Relaxed structures: In0.5Ga0.5P/In0.375Al0.375Ga0.25As on GaAs(001)

Each layer is strained to the substrate's lattice, and an alloy is one quasirandom cell.

Bulk In0.375Al0.375Ga0.25As, strained in its (001) plane (6 Al, 16 As, 4 Ga and 6 In atoms), relaxed in r2SCAN+rVV10:
32
Lattice="7.9917 0 0 0 7.9917 0 0 0 11.9674" pbc="T T T"
Ga 4.021 0.017 0.674
In 7.964 0.014 0.668
Al 4.022 3.983 0.681
In 7.961 3.982 0.672
As 2.099 4 2.125
As 2.089 7.991 2.143
As 5.901 0.09 2.246
As 5.887 3.903 2.232
In 2.043 2.011 3.762
Ga 5.94 2.009 3.767
In 2.054 5.983 3.765
In 5.947 5.983 3.77
As 7.897 2.092 5.233
As 0.007 5.895 5.333
As 4.085 1.998 5.368
As 3.999 5.999 5.468
Al 4.01 0.022 6.81
In 7.982 0.023 6.809
Al 4.007 3.978 6.807
Al 7.976 3.971 6.803
As 2.01 3.979 8.229
As 5.978 3.992 8.248
As 2.11 0.01 8.319
As 5.888 0.003 8.333
Al 2.046 2.013 9.697
Ga 5.941 2.014 9.7
Al 2.051 5.974 9.695
Ga 5.946 5.977 9.699
As 7.989 2 10.994
As 7.986 5.992 11.013
As 3.995 2.016 11.197
As 4.012 5.979 11.216

A superlattice of the two layers (7 Al, 24 As, 18 Ga, 23 In and 24 P atoms), relaxed in r2SCAN:
96
Lattice="7.9917 0 0 0 7.9917 0 0 0 34.9487" pbc="T T T"
Ga 7.946 3.992 0.649
Ga 4.036 0 0.726
In 7.956 0.006 0.706
Ga 4.024 3.992 0.692
P 1.982 3.966 1.914
P 5.993 4.071 2.034
P 2.106 0.025 2.052
P 5.888 7.903 2.17
In 2.039 2.042 3.541
In 5.961 2.033 3.545
In 2.028 5.948 3.485
Ga 5.955 5.945 3.491
P 7.88 5.986 4.841
P 0.006 1.992 4.999
P 4.101 5.879 4.961
P 4 2.11 5.117
Ga 4.038 4.042 6.448
In 7.958 4.038 6.439
In 4.032 7.947 6.442
In 7.949 7.937 6.44
P 2.106 4.109 7.794
P 5.893 4.004 7.91
P 1.993 7.878 7.913
P 5.993 0.003 8.029
Ga 2.035 5.953 9.246
In 2.028 2.035 9.253
Ga 5.96 2.041 9.275
Ga 5.968 5.962 9.26
P 0.006 5.881 10.509
P 7.887 2.118 10.626
P 4.001 5.988 10.599
P 4.099 2.001 10.716
Ga 4.024 4.037 11.961
Ga 7.956 4.044 11.984
Ga 4.034 7.949 11.955
In 7.965 7.956 11.959
P 2.014 4.016 13.225
P 5.968 4.118 13.331
P 2.116 7.981 13.293
P 5.885 7.877 13.397
In 5.941 2.016 14.75
In 2.072 2.019 14.763
In 2.062 5.98 14.816
Ga 5.939 5.985 14.794
P 7.879 5.994 16.118
P 0.005 1.999 16.164
P 4.122 5.986 16.334
P 4.014 2.006 16.38
Ga 4.049 0.003 17.673
Al 4.043 3.995 17.66
In 7.941 4.002 17.66
In 7.95 7.987 17.653
As 2.102 4.024 19.075
As 2.092 7.969 19.102
As 5.91 0.091 19.249
As 5.883 3.902 19.228
In 2.041 2.015 20.689
Ga 5.941 2.011 20.749
In 2.057 5.981 20.738
In 5.95 5.98 20.752
As 7.91 2.094 22.185
As 4.069 1.998 22.318
As 0.012 5.894 22.297
As 3.998 5.998 22.433
Al 4.004 0.025 23.757
In 7.986 0.026 23.755
Al 4.001 3.974 23.755
Al 7.979 3.969 23.751
As 2.008 3.978 25.168
As 5.977 3.99 25.179
As 2.109 0.009 25.261
As 5.887 0.003 25.265
Al 2.041 2.013 26.623
Ga 5.94 2.014 26.624
Al 2.045 5.972 26.624
Ga 5.943 5.976 26.624
As 7.986 2.001 27.91
As 7.982 5.989 27.935
As 3.991 2.018 28.107
As 4.006 5.978 28.134
Ga 4.012 0.022 29.541
In 7.963 0.017 29.544
Al 4.013 3.979 29.554
In 7.96 3.978 29.555
As 2.089 0.012 31.012
As 2.098 3.982 31.002
As 5.892 0.097 31.099
As 5.877 3.897 31.093
Ga 5.932 2.006 32.623
In 2.057 5.985 32.608
In 5.941 5.987 32.604
In 2.044 2.006 32.656
As 7.874 2.075 34.087
As 0 5.914 34.144
As 4.103 1.988 34.237
As 4.002 6.003 34.294
